Relaxed crystal structures

ScV3O9 (C2/c), relaxed in r2SCAN:
{"group": "C2/c", "cell": {"a": 14.39, "b": 7.134, "c": 10.293, "beta": 125.99}, "sites": [["Sc", "4c", 0.25, 0.25, 0], ["V", "4e", 0, 0.4683, 0.25], ["V", "8f", 0.1172, 0.1023, 0.1774], ["O", "4a", 0, 0, 0], ["O", "8f", 0.0698, 0.3236, 0.1935], ["O", "8f", 0.0976, 0.3986, 0.9019], ["O", "8f", 0.1575, 0.0309, 0.8341], ["O", "8f", 0.2251, 0.1281, 0.1627]]}

ScNb3O9 (C2/c), relaxed in r2SCAN:
{"group": "C2/c", "cell": {"a": 14.94, "b": 7.414, "c": 10.564, "beta": 126.05}, "sites": [["Sc", "4c", 0.25, 0.25, 0], ["Nb", "4e", 0, 0.4946, 0.25], ["Nb", "8f", 0.1255, 0.1096, 0.1814], ["O", "4a", 0, 0, 0], ["O", "8f", 0.0785, 0.3382, 0.2055], ["O", "8f", 0.096, 0.3646, 0.9146], ["O", "8f", 0.1685, 0.0269, 0.8479], ["O", "8f", 0.2408, 0.1286, 0.1704]]}

YNb3O9 (C2/c), relaxed in r2SCAN:
{"group": "C2/c", "cell": {"a": 15.633, "b": 7.651, "c": 11.11, "beta": 126.17}, "sites": [["Y", "4c", 0.25, 0.25, 0], ["Nb", "4e", 0, 0.4748, 0.25], ["Nb", "8f", 0.118, 0.1052, 0.1766], ["O", "4a", 0, 0, 0], ["O", "8f", 0.0715, 0.3261, 0.1985], ["O", "8f", 0.0956, 0.3892, 0.9033], ["O", "8f", 0.1605, 0.0289, 0.8348], ["O", "8f", 0.2257, 0.1291, 0.1623]]}

ScTa3O9 (C2/c), relaxed in r2SCAN:
{"group": "C2/c", "cell": {"a": 14.86, "b": 7.397, "c": 10.505, "beta": 126.08}, "sites": [["Sc", "4c", 0.25, 0.25, 0], ["Ta", "4e", 0, 0.4968, 0.25], ["Ta", "8f", 0.1257, 0.1118, 0.1811], ["O", "4a", 0, 0, 0], ["O", "8f", 0.0799, 0.3403, 0.208], ["O", "8f", 0.0948, 0.3616, 0.9179], ["O", "8f", 0.1679, 0.025, 0.849], ["O", "8f", 0.2439, 0.1287, 0.1737]]}

ErV3O9 (C2/c), relaxed in r2SCAN:
{"group": "C2/c", "cell": {"a": 14.868, "b": 7.327, "c": 10.614, "beta": 126.13}, "sites": [["Er", "4c", 0.25, 0.25, 0], ["V", "4e", 0, 0.4558, 0.25], ["V", "8f", 0.1118, 0.1015, 0.1737], ["O", "4a", 0, 0, 0], ["O", "8f", 0.064, 0.3152, 0.189], ["O", "8f", 0.0966, 0.4147, 0.8955], ["O", "8f", 0.1513, 0.0293, 0.8254], ["O", "8f", 0.2166, 0.1311, 0.1613]]}

YV3O9 (C2/c), relaxed in r2SCAN:
{"group": "C2/c", "cell": {"a": 14.979, "b": 7.368, "c": 10.688, "beta": 126.16}, "sites": [["Y", "4c", 0.25, 0.25, 0], ["V", "4e", 0, 0.4535, 0.25], ["V", "8f", 0.1105, 0.1016, 0.1728], ["O", "4a", 0, 0, 0], ["O", "8f", 0.0627, 0.3138, 0.188], ["O", "8f", 0.0962, 0.4177, 0.8941], ["O", "8f", 0.1499, 0.0285, 0.8234], ["O", "8f", 0.2148, 0.1319, 0.1611]]}

YV3O9 (C2/c), relaxed in HSE06:
{"group": "C2/c", "cell": {"a": 15.101, "b": 7.358, "c": 10.772, "beta": 126.53}, "sites": [["Y", "4c", 0.25, 0.25, 0], ["V", "4e", 0, 0.4503, 0.25], ["V", "8f", 0.1098, 0.1019, 0.1709], ["O", "4a", 0, 0, 0], ["O", "8f", 0.0594, 0.3101, 0.1856], ["O", "8f", 0.0975, 0.4217, 0.8898], ["O", "8f", 0.1525, 0.0289, 0.8202], ["O", "8f", 0.2101, 0.1369, 0.1555]]}
